Relaxed structures from a DFT study of these cases:
- an O vacancy with added 2 H near the interface of amorphous HfO2 on amorphous In3GaZn2O8
- an O vacancy near the interface of amorphous HfO2 on amorphous In3GaZn2O8

They can include metastable forms and reference structures, such as a clean host or a free molecule. Learned potentials proposed many of the starting structures, and made any amorphous part.

A periodic cell (Ga10H2Hf40In30O159Zn20, charge +3, net moment 1 μB), relaxed in r2SCAN:
261
Lattice="11 0 0 0 11 0 0 0 26.6804" pbc="T T T"
In 1.722 9.24 0.243
O 4.351 5.752 0.333
O 5.046 0.033 0.517
Ga 0.841 4.082 0.748
O 3.476 8.274 0.729
In 9.637 1.833 0.947
O 10.512 5.387 0.915
Zn 5.056 1.897 1.076
O 0.411 7.778 1.12
O 7.019 5.31 1.418
Zn 6.908 7.394 1.428
O 7.416 9.646 1.463
O 8.859 7.333 1.583
In 9.607 9.384 1.773
In 1.902 0.947 1.938
O 0.608 2.61 1.933
In 4.858 9.517 1.942
O 0.699 10.217 1.876
O 1.948 5.075 1.973
In 3.655 6.537 2.111
Zn 7.213 0.453 2.167
In 8.891 5.244 2.341
O 3.575 2.159 2.439
Zn 5.915 4.143 2.427
Ga 0.726 6.461 2.413
O 9.226 0.4 2.457
O 6.422 2.3 2.489
O 9.162 3.184 2.775
O 5.386 7.627 2.766
O 3.122 10.435 2.969
Zn 3.014 3.839 3.217
O 2.099 7.356 3.322
O 4.6 5.036 3.464
O 5.789 10.745 3.481
O 10.512 5.905 3.673
In 1.502 9.271 3.667
Zn 4.261 0.864 3.809
Zn 7.732 2.438 3.941
O 10.255 9.079 3.88
In 0.017 3.343 3.993
O 0.677 1.21 4.282
O 7.896 5.608 4.251
In 9.889 0.109 4.483
In 9.229 7.366 4.645
In 5.774 6.572 4.651
O 1.906 3.876 4.779
O 7.972 0.705 4.92
O 7.279 8.091 4.877
In 6.607 9.949 5.232
O 3.497 1.346 5.551
O 3.797 6.906 5.643
O 7.064 3.111 5.674
O 9.819 3.631 5.656
H 3.598 2.281 5.788
O 1.816 9.486 5.761
Ga 8.12 4.645 5.86
In 1.485 0.882 6.193
In 2.588 5.258 6.172
O 4.658 9.719 6.173
O 6.32 5.53 6.377
Ga 3.301 8.47 6.441
O 10.548 10.964 6.523
O 9.922 7.832 6.551
In 7.594 1.426 6.925
Zn 5.55 3.636 6.871
Zn 0.263 9.112 6.979
O 7.385 10.353 7.133
Ga 4.388 0.143 7.312
O 5.513 1.595 7.375
O 3.806 4.168 7.426
O 8.809 5.241 7.505
O 1.023 5.434 7.485
H 2.768 0.219 7.695
In 10.592 3.891 7.657
O 0.906 2.077 7.893
Ga 9.148 6.99 7.951
O 9.052 2.29 8.101
Zn 6.341 6.091 8.171
O 2.748 8.101 8.168
In 10.267 0.532 8.568
O 6.309 4.042 8.814
O 7.549 7.548 8.753
O 0.534 9.768 8.839
Zn 1.468 6.672 8.938
In 7.012 9.709 9.024
O 4.804 10.42 9.052
O 10.436 7.011 9.302
Zn 5.436 1.394 9.452
Zn 1.992 2.043 9.466
In 4.277 4.456 9.49
In 2.616 9.663 9.605
O 7.247 1.026 9.677
In 8.033 3.38 9.728
O 9.064 9.989 9.703
O 10.078 4.204 9.81
O 5.251 6.414 9.816
O 3.927 2.431 9.858
O 2.631 5.619 10.223
Ga 10.505 8.787 10.238
O 10.412 1.19 10.521
O 2.293 0.434 10.641
O 1.401 8.039 10.704
Ga 9.803 5.887 10.781
In 7.009 7.069 10.963
O 6.547 9.127 11.012
O 1.62 2.925 11.23
O 8.009 5.244 11.153
In 3.76 7.141 11.16
In 8.517 0.519 11.254
O 9.138 7.65 11.33
O 3.638 9.164 11.513
In 10.556 3.01 11.635
O 8.431 2.657 11.734
Zn 0.76 0.361 11.816
Ga 5.207 10.067 11.811
In 3.566 1.902 11.912
O 4.056 4.05 12.097
In 2.028 4.766 12.113
O 10.8 9.661 12.055
O 5.436 0.875 12.207
O 10.87 5.228 12.185
O 5.427 6.763 12.545
In 1.309 8.313 12.8
Zn 8.025 4.192 12.893
O 8.038 10.639 13.048
O 10.812 1.472 13.149
O 2.611 6.59 13.135
In 9.131 8.76 13.117
Ga 4.992 5.087 13.26
O 2.62 0.942 13.521
O 5.247 9.827 13.724
O 6.412 4.125 13.852
O 10.695 7.472 13.884
O 1.225 3.902 13.959
O 7.738 7.645 14.086
Zn 5.89 7.972 14.072
Hf 6.381 0.471 14.262
O 9.241 4.465 14.399
Hf 10.957 5.554 14.378
Zn 3.376 10.345 14.355
O 2.257 8.747 14.638
Zn 9.813 0.648 14.694
Hf 1.212 1.991 14.663
O 4.296 5.31 14.985
O 5.216 1.964 15.117
O 0.503 10.881 15.341
O 8.079 0.593 15.388
Hf 3.126 6.993 15.355
Zn 8.267 6.721 15.638
O 10.492 2.339 15.687
O 4.873 7.992 15.711
Hf 5.789 3.956 15.825
O 1.454 5.925 15.812
O 2.471 2.341 16.208
O 5.88 10.787 16.166
O 9.946 5.9 16.282
O 3.135 10.693 16.285
Hf 9.333 3.769 16.394
O 6.839 5.556 16.438
O 7.475 2.906 16.462
Hf 1.367 9.722 16.692
Hf 4.314 1.217 16.851
O 7.611 8.027 17.041
Hf 5.778 9.012 17.214
Hf 7.778 0.968 17.35
O 2.478 7.832 17.265
O 4.564 3.462 17.361
O 10.783 8.296 17.365
O 0.168 4.114 17.572
Hf 0.665 6.432 17.666
O 9.467 10.741 17.657
Hf 2.077 3.334 17.888
O 9.236 2.164 18.236
O 8.675 4.736 18.182
O 5.924 1.309 18.291
Hf 9.039 8.849 18.332
Hf 6.944 6.179 18.366
O 5.298 7.432 18.462
O 4.476 9.943 18.534
O 7.215 10.081 18.536
O 1.288 10.687 18.462
O 3.36 1.87 18.669
O 2.189 5.205 18.708
O 0.911 2.167 19.109
Hf 10.501 0.583 19.233
O 6.087 4.764 19.301
Hf 3.58 8.194 19.424
Hf 5.229 2.987 19.459
Hf 10.165 3.68 19.465
O 10.677 5.861 19.479
O 8.354 7.203 19.46
O 1.484 7.731 19.73
O 10.012 9.52 19.982
Hf 2.505 0.687 20.107
Hf 5.911 10.73 20.074
O 6.822 2.397 20.499
O 4.513 1.065 20.728
O 9.853 1.955 20.698
O 8.721 4.472 20.669
Hf 1.546 5.796 20.651
O 3.634 6.593 20.656
O 2.709 9.718 20.741
O 5.075 9.061 20.913
O 0.639 0.191 21.003
O 0.514 4.003 21.05
O 4.29 3.717 21.125
Hf 9.29 6.327 21.133
Hf 0.689 9.082 21.207
O 7.335 10.664 21.415
O 2.298 1.937 21.724
O 0.097 6.975 21.855
Hf 7.513 3.464 21.978
Hf 0.318 2.128 22.118
O 8.038 7.6 22.074
Hf 4.407 5.506 22.24
O 6.424 5.19 22.36
O 2.267 5.644 22.536
Hf 3.903 9.141 22.617
Hf 4.155 2.163 22.663
Hf 8.213 9.511 22.673
O 1.961 8.559 22.816
O 10.23 9.397 22.791
O 8.87 5.335 23.041
O 4.196 0.044 23.112
O 6.201 2.36 23.243
O 8.916 2.595 23.266
O 4.809 7.373 23.271
O 4.042 4.059 23.627
O 0.612 0.67 23.723
O 0.45 3.253 23.825
Hf 7.272 6.566 23.792
Hf 1.357 6.863 23.839
O 7.287 8.62 24.264
O 8.62 10.902 24.261
Hf 9.727 4.205 24.547
O 3.223 1.845 24.562
Hf 7.53 1.693 24.673
Hf 10.515 10.244 24.695
O 6.14 0.175 24.921
O 10.942 5.897 24.905
O 3.746 9.2 24.856
O 5.765 5.79 24.989
O 2.81 6.303 25.054
O 0.59 8.493 25.231
Hf 4.134 0.125 25.262
Hf 1.183 1.896 25.274
O 8.053 3.492 25.486
O 8.428 6.22 25.466
Hf 3.864 4.318 25.605
Hf 4.5 7.379 25.591
Hf 7.295 9.873 26.064
O 10.845 0.566 26.197
O 10.612 3.123 26.206
O 9.298 9.133 26.21
O 5.304 3.159 26.35
O 2.186 3.495 26.307
Zn 6.776 4.682 26.298
Hf 10.036 7.096 26.357
O 2.384 0.308 26.5
O 6.044 8.29 26.557
O 7.926 0.955 26.651

A periodic cell (Ga10H2Hf40In30O159Zn20, charge +4), relaxed in r2SCAN:
261
Lattice="11 0 0 0 11 0 0 0 26.6804" pbc="T T T"
O 7.902 0.932 0.029
In 1.709 9.248 0.236
O 4.353 5.753 0.341
O 5.043 0.049 0.533
Ga 0.845 4.093 0.748
O 3.457 8.274 0.73
O 10.507 5.402 0.921
In 9.649 1.838 0.955
Zn 5.021 1.92 1.066
O 0.376 7.806 1.142
O 7.02 5.352 1.429
Zn 6.921 7.436 1.457
O 7.417 9.614 1.473
O 8.851 7.346 1.629
In 9.639 9.389 1.769
In 1.904 0.961 1.935
O 0.606 2.623 1.945
In 4.815 9.52 1.935
O 0.704 10.237 1.884
O 1.941 5.089 1.976
Zn 7.184 0.47 2.058
In 3.648 6.544 2.111
O 3.571 2.175 2.439
Zn 5.907 4.157 2.396
In 8.893 5.239 2.356
Ga 0.716 6.473 2.418
O 9.189 0.391 2.452
O 6.418 2.312 2.481
O 9.153 3.18 2.79
O 5.379 7.643 2.764
O 3.12 10.449 2.98
Zn 3.01 3.854 3.215
O 2.093 7.368 3.32
O 5.804 10.767 3.428
O 4.605 5.04 3.46
O 10.504 5.912 3.679
In 1.495 9.283 3.675
Zn 4.269 0.874 3.804
Zn 7.707 2.422 3.945
O 10.249 9.092 3.883
In 0.025 3.339 4
O 0.662 1.212 4.285
O 7.891 5.608 4.27
In 9.871 0.117 4.489
In 5.768 6.572 4.647
In 9.218 7.381 4.641
O 1.917 3.888 4.787
O 7.957 0.717 4.936
O 7.261 8.092 4.882
In 6.594 9.962 5.203
O 3.486 1.38 5.524
O 3.807 6.93 5.634
H 3.526 2.332 5.705
O 7.078 3.11 5.702
O 9.835 3.638 5.666
O 1.803 9.496 5.762
Ga 8.15 4.635 5.862
O 4.633 9.769 6.121
In 1.481 0.868 6.194
In 2.603 5.284 6.167
O 6.292 5.504 6.383
Ga 3.303 8.496 6.435
O 9.919 7.83 6.544
O 10.53 10.972 6.527
Zn 5.559 3.631 6.869
In 7.601 1.41 6.965
Zn 0.249 9.118 6.982
O 7.34 10.346 7.116
Ga 4.38 0.176 7.292
O 5.508 1.631 7.367
O 3.834 4.199 7.425
O 8.804 5.243 7.509
O 1.047 5.438 7.489
H 2.759 0.246 7.667
In 10.613 3.896 7.669
O 0.91 2.083 7.891
Ga 9.147 6.997 7.951
O 9.062 2.3 8.117
Zn 6.333 6.099 8.174
O 2.757 8.11 8.157
In 10.29 0.544 8.583
O 7.544 7.551 8.741
O 6.309 4.046 8.807
O 0.547 9.78 8.83
Zn 1.475 6.69 8.946
In 7.013 9.714 9.02
O 4.779 10.435 9.017
O 10.441 7.022 9.289
Zn 5.43 1.384 9.476
Zn 1.989 2.044 9.472
In 4.285 4.457 9.52
O 7.238 0.979 9.626
In 2.621 9.668 9.602
In 8.053 3.444 9.71
O 9.077 9.998 9.694
O 3.924 2.432 9.849
O 10.103 4.225 9.801
O 5.262 6.409 9.82
O 2.634 5.633 10.22
Ga 10.517 8.803 10.243
O 10.431 1.191 10.544
O 2.286 0.438 10.639
O 1.383 8.048 10.699
Ga 9.825 5.913 10.782
In 7.022 7.082 10.969
O 6.518 9.121 10.988
O 8.03 5.264 11.14
In 8.506 0.542 11.232
O 1.62 2.929 11.232
In 3.776 7.142 11.166
O 9.153 7.675 11.325
O 3.63 9.163 11.505
In 10.556 3.028 11.639
O 8.427 2.674 11.69
Ga 5.198 10.069 11.812
Zn 0.784 0.391 11.861
In 3.565 1.911 11.917
O 4.056 4.064 12.068
In 2.027 4.776 12.113
O 10.821 9.686 12.073
O 5.421 0.875 12.173
O 10.873 5.231 12.181
O 5.444 6.759 12.54
In 1.317 8.311 12.803
Zn 8.035 4.2 12.883
O 7.998 10.645 13
O 2.632 6.596 13.129
In 9.146 8.792 13.117
O 10.779 1.491 13.171
Ga 4.997 5.084 13.249
O 2.566 0.933 13.493
O 5.227 9.833 13.723
O 6.397 4.065 13.791
O 1.224 3.899 13.949
O 10.7 7.469 13.874
O 7.741 7.678 14.065
Zn 5.891 7.979 14.058
Hf 6.39 0.439 14.277
O 9.216 4.502 14.394
Hf 10.96 5.55 14.389
Zn 3.357 10.36 14.367
Zn 9.811 0.677 14.729
Hf 1.21 2 14.689
O 2.252 8.747 14.652
O 4.324 5.301 14.981
O 5.184 1.921 15.083
O 8.099 0.425 15.397
Hf 3.138 6.987 15.36
O 0.519 10.936 15.38
Zn 8.294 6.726 15.588
O 10.443 2.399 15.669
O 4.892 7.975 15.698
Hf 5.807 3.902 15.776
O 1.477 5.908 15.813
O 2.467 2.361 16.215
O 5.88 10.772 16.188
O 9.974 5.921 16.257
O 3.128 10.704 16.294
O 7.467 2.786 16.375
Hf 9.239 3.835 16.441
O 6.959 5.441 16.381
Hf 1.37 9.719 16.708
Hf 4.341 1.2 16.863
O 7.64 7.95 17.05
Hf 5.812 8.943 17.225
Hf 7.787 0.909 17.342
O 4.644 3.404 17.346
O 2.496 7.825 17.27
O 10.802 8.285 17.368
O 0.146 4.102 17.575
Hf 0.658 6.415 17.657
O 9.489 10.698 17.666
Hf 2.034 3.316 17.906
O 9.244 2.106 18.227
O 8.635 4.661 18.229
O 5.946 1.271 18.325
Hf 7.06 6.058 18.344
Hf 9.051 8.814 18.342
O 5.321 7.382 18.443
O 4.495 9.902 18.53
O 7.232 10.031 18.528
O 1.299 10.667 18.482
O 3.362 1.869 18.674
O 2.188 5.184 18.705
O 0.897 2.14 19.117
Hf 10.493 0.566 19.245
O 6.019 4.789 19.33
Hf 10.091 3.679 19.444
Hf 3.609 8.152 19.399
Hf 5.228 2.981 19.451
O 10.688 5.869 19.491
O 8.353 7.189 19.486
O 1.499 7.72 19.739
O 10.021 9.489 19.998
Hf 2.511 0.669 20.102
Hf 5.908 10.694 20.054
O 6.838 2.446 20.504
Hf 1.541 5.779 20.644
O 4.534 1.05 20.729
O 9.835 1.947 20.706
O 8.732 4.492 20.73
O 3.632 6.564 20.652
O 2.728 9.705 20.743
O 5.089 9.032 20.919
O 0.645 0.184 21.01
O 0.505 3.991 21.037
O 4.29 3.696 21.137
Hf 9.301 6.347 21.139
Hf 0.709 9.073 21.201
O 7.347 10.674 21.39
O 2.308 1.926 21.72
O 0.107 6.977 21.876
Hf 7.507 3.486 22.006
Hf 0.328 2.138 22.091
O 8.043 7.614 22.092
Hf 4.401 5.492 22.225
O 6.418 5.2 22.379
O 2.267 5.633 22.54
Hf 3.908 9.136 22.606
Hf 4.154 2.155 22.657
Hf 8.213 9.53 22.663
O 1.966 8.558 22.829
O 10.224 9.41 22.798
O 4.203 0.036 23.118
O 8.858 5.35 23.083
O 6.202 2.36 23.264
O 8.895 2.604 23.301
O 4.806 7.365 23.284
O 4.043 4.051 23.63
O 0.614 0.67 23.73
O 0.441 3.248 23.822
Hf 7.26 6.58 23.789
Hf 1.355 6.858 23.825
O 7.266 8.64 24.26
O 8.605 10.911 24.285
O 3.221 1.841 24.566
Hf 9.732 4.193 24.551
Hf 7.513 1.711 24.695
Hf 10.514 10.251 24.688
O 6.136 0.183 24.938
O 10.935 5.899 24.908
O 3.743 9.199 24.866
O 5.762 5.792 24.999
O 2.809 6.298 25.062
O 0.578 8.491 25.238
Hf 4.128 0.123 25.259
Hf 1.185 1.9 25.269
O 8.074 3.483 25.545
O 8.402 6.256 25.495
Hf 3.869 4.321 25.601
Hf 4.489 7.378 25.585
Hf 7.296 9.856 26.03
O 10.837 0.576 26.205
O 10.625 3.131 26.218
O 9.293 9.134 26.221
O 2.195 3.494 26.316
Zn 6.798 4.72 26.299
Hf 10.037 7.096 26.345
O 5.325 3.174 26.352
O 2.382 0.308 26.507
O 6.04 8.299 26.571

A periodic cell (Ga10H2Hf40In30O159Zn20, charge +2), relaxed in r2SCAN:
261
Lattice="11 0 0 0 11 0 0 0 26.6804" pbc="T T T"
In 1.712 9.246 0.237
O 4.344 5.758 0.344
O 5.029 0.049 0.529
Ga 0.841 4.087 0.749
O 3.462 8.28 0.74
In 9.638 1.839 0.949
O 10.511 5.396 0.926
Zn 5.044 1.912 1.077
O 0.402 7.791 1.132
O 7.012 5.323 1.429
Zn 6.905 7.407 1.431
O 7.408 9.648 1.467
O 8.855 7.341 1.611
In 9.6 9.394 1.776
In 1.899 0.954 1.928
O 0.605 2.618 1.942
In 4.852 9.522 1.94
O 0.69 10.228 1.877
O 1.943 5.082 1.977
Zn 7.204 0.47 2.141
In 3.645 6.548 2.117
In 8.885 5.248 2.346
O 3.566 2.17 2.441
Zn 5.903 4.154 2.427
Ga 0.715 6.465 2.415
O 9.216 0.409 2.462
O 6.408 2.313 2.498
O 9.154 3.189 2.784
O 5.377 7.635 2.772
O 3.114 10.443 2.971
Zn 3.006 3.848 3.22
O 2.087 7.359 3.331
O 4.591 5.044 3.471
O 5.784 10.758 3.473
O 10.508 5.905 3.681
In 1.492 9.278 3.663
Zn 4.255 0.872 3.807
Zn 7.719 2.44 3.948
O 10.248 9.089 3.885
In 0.01 3.35 3.998
O 0.663 1.221 4.292
O 7.89 5.611 4.259
In 9.877 0.118 4.488
In 9.219 7.373 4.637
In 5.769 6.579 4.653
O 1.901 3.886 4.783
O 7.962 0.713 4.931
O 7.271 8.099 4.873
In 6.595 9.958 5.223
O 3.484 1.36 5.543
O 3.792 6.917 5.644
O 7.058 3.113 5.687
O 9.815 3.642 5.663
H 3.575 2.299 5.771
O 1.8 9.49 5.758
Ga 8.113 4.648 5.868
In 1.475 0.881 6.198
In 2.586 5.269 6.175
O 4.64 9.733 6.157
O 6.311 5.537 6.38
Ga 3.289 8.48 6.438
O 9.908 7.832 6.547
O 10.534 10.969 6.528
In 7.579 1.422 6.945
Zn 5.54 3.637 6.879
Zn 0.246 9.114 6.979
O 7.365 10.347 7.126
Ga 4.374 0.15 7.309
O 5.498 1.6 7.377
O 3.8 4.183 7.433
O 8.796 5.239 7.517
O 1.014 5.448 7.478
H 2.75 0.227 7.68
In 10.593 3.898 7.66
O 0.898 2.083 7.893
Ga 9.133 6.994 7.951
O 9.043 2.295 8.108
Zn 6.316 6.103 8.17
O 2.739 8.105 8.163
In 10.265 0.538 8.577
O 7.536 7.553 8.748
O 6.297 4.04 8.814
O 0.531 9.775 8.832
Zn 1.458 6.682 8.939
In 7.003 9.719 9.026
O 4.771 10.419 9.04
O 10.426 7.02 9.294
Zn 5.422 1.388 9.469
Zn 1.978 2.039 9.474
In 4.266 4.452 9.507
O 7.229 0.982 9.648
In 2.606 9.665 9.608
In 8.041 3.426 9.712
O 9.064 9.991 9.7
O 10.09 4.215 9.803
O 5.247 6.408 9.818
O 3.913 2.427 9.856
O 2.62 5.631 10.216
Ga 10.503 8.797 10.245
O 10.413 1.192 10.53
O 2.278 0.435 10.644
O 1.375 8.045 10.7
Ga 9.808 5.903 10.779
In 7.01 7.078 10.963
O 6.502 9.114 10.992
O 8.013 5.258 11.134
In 8.505 0.54 11.242
O 1.61 2.931 11.225
In 3.764 7.138 11.166
O 9.137 7.666 11.331
O 3.617 9.158 11.513
In 10.549 3.016 11.645
O 8.418 2.672 11.699
Ga 5.186 10.068 11.815
Zn 0.766 0.379 11.857
In 3.55 1.906 11.923
O 4.041 4.064 12.068
In 2.013 4.776 12.108
O 10.804 9.675 12.065
O 5.409 0.872 12.18
O 10.861 5.231 12.176
O 5.436 6.757 12.539
In 1.317 8.319 12.802
Zn 8.027 4.203 12.884
O 7.98 10.631 12.996
O 2.624 6.594 13.121
In 9.136 8.787 13.121
O 10.78 1.486 13.166
Ga 4.982 5.084 13.249
O 2.567 0.945 13.511
O 5.217 9.827 13.725
O 6.383 4.062 13.78
O 1.218 3.906 13.944
O 10.701 7.477 13.869
O 7.735 7.674 14.073
Zn 5.883 7.975 14.062
Hf 6.383 0.43 14.286
O 9.202 4.523 14.389
Hf 10.953 5.557 14.386
Zn 3.347 10.373 14.377
O 2.259 8.745 14.646
Zn 9.814 0.691 14.747
Hf 1.185 2.014 14.7
O 4.316 5.301 14.981
O 5.177 1.914 15.081
O 8.099 0.409 15.396
Hf 3.134 6.99 15.368
O 0.513 10.916 15.375
Zn 8.287 6.716 15.597
O 10.455 2.403 15.687
O 4.892 7.972 15.704
Hf 5.811 3.894 15.771
O 1.478 5.902 15.811
O 2.466 2.369 16.22
O 9.984 5.929 16.24
O 5.87 10.767 16.19
O 3.118 10.706 16.304
O 7.473 2.777 16.352
Hf 9.244 3.839 16.438
O 6.938 5.445 16.378
Hf 1.361 9.719 16.714
Hf 4.336 1.204 16.87
O 7.64 7.945 17.054
Hf 5.814 8.935 17.238
Hf 7.791 0.91 17.343
O 4.66 3.397 17.34
O 2.487 7.825 17.264
O 10.795 8.277 17.376
O 0.134 4.114 17.587
Hf 0.644 6.403 17.657
O 9.488 10.685 17.663
Hf 2.014 3.314 17.912
O 9.229 2.086 18.244
O 8.62 4.647 18.207
O 5.946 1.276 18.324
Hf 9.044 8.807 18.349
Hf 7.074 6.018 18.358
O 5.309 7.392 18.447
O 4.494 9.914 18.534
O 7.23 10.033 18.534
O 1.288 10.667 18.485
O 3.357 1.88 18.678
O 2.185 5.182 18.709
O 0.886 2.138 19.121
Hf 10.48 0.568 19.244
Hf 10.049 3.686 19.439
O 5.975 4.815 19.35
Hf 3.616 8.159 19.411
Hf 5.235 3.001 19.455
O 10.681 5.879 19.498
O 8.342 7.188 19.494
O 1.502 7.727 19.745
O 10.013 9.488 20.003
Hf 2.499 0.68 20.107
Hf 5.903 10.715 20.057
O 6.822 2.43 20.512
Hf 1.531 5.783 20.644
O 4.513 1.046 20.735
O 9.818 1.951 20.707
O 8.708 4.508 20.73
O 3.629 6.572 20.662
O 2.718 9.718 20.752
O 5.079 9.041 20.919
O 0.631 0.19 21.012
O 0.484 3.998 21.036
O 4.282 3.693 21.146
Hf 9.296 6.351 21.148
Hf 0.704 9.076 21.202
O 7.335 10.666 21.399
O 2.294 1.933 21.724
O 0.105 6.984 21.881
Hf 7.493 3.476 21.998
Hf 0.309 2.149 22.088
O 8.03 7.614 22.096
Hf 4.4 5.493 22.227
O 6.414 5.197 22.392
O 2.259 5.634 22.54
Hf 3.902 9.14 22.609
Hf 4.148 2.156 22.66
Hf 8.207 9.526 22.673
O 1.961 8.563 22.832
O 10.22 9.405 22.8
O 4.202 0.038 23.122
O 8.865 5.368 23.088
O 6.191 2.36 23.266
O 8.899 2.609 23.286
O 4.795 7.371 23.285
O 4.034 4.057 23.635
O 0.604 0.676 23.725
O 0.437 3.256 23.82
Hf 7.263 6.581 23.804
Hf 1.35 6.861 23.829
O 7.272 8.64 24.272
O 8.609 10.915 24.273
Hf 9.725 4.206 24.548
O 3.211 1.839 24.563
Hf 7.52 1.708 24.69
Hf 10.509 10.253 24.689
O 6.134 0.185 24.94
O 10.934 5.904 24.917
O 3.731 9.205 24.87
O 5.757 5.798 25.005
O 2.801 6.303 25.063
O 0.577 8.499 25.237
Hf 4.126 0.127 25.264
Hf 1.176 1.903 25.264
O 8.059 3.501 25.514
O 8.404 6.258 25.504
Hf 3.862 4.328 25.606
Hf 4.486 7.383 25.59
Hf 7.29 9.874 26.063
O 10.837 0.579 26.199
O 10.616 3.134 26.214
O 9.293 9.143 26.221
O 2.187 3.497 26.311
Zn 6.779 4.701 26.304
O 5.306 3.169 26.353
Hf 10.032 7.105 26.36
O 2.374 0.312 26.504
O 6.026 8.303 26.567
O 7.915 0.962 26.674
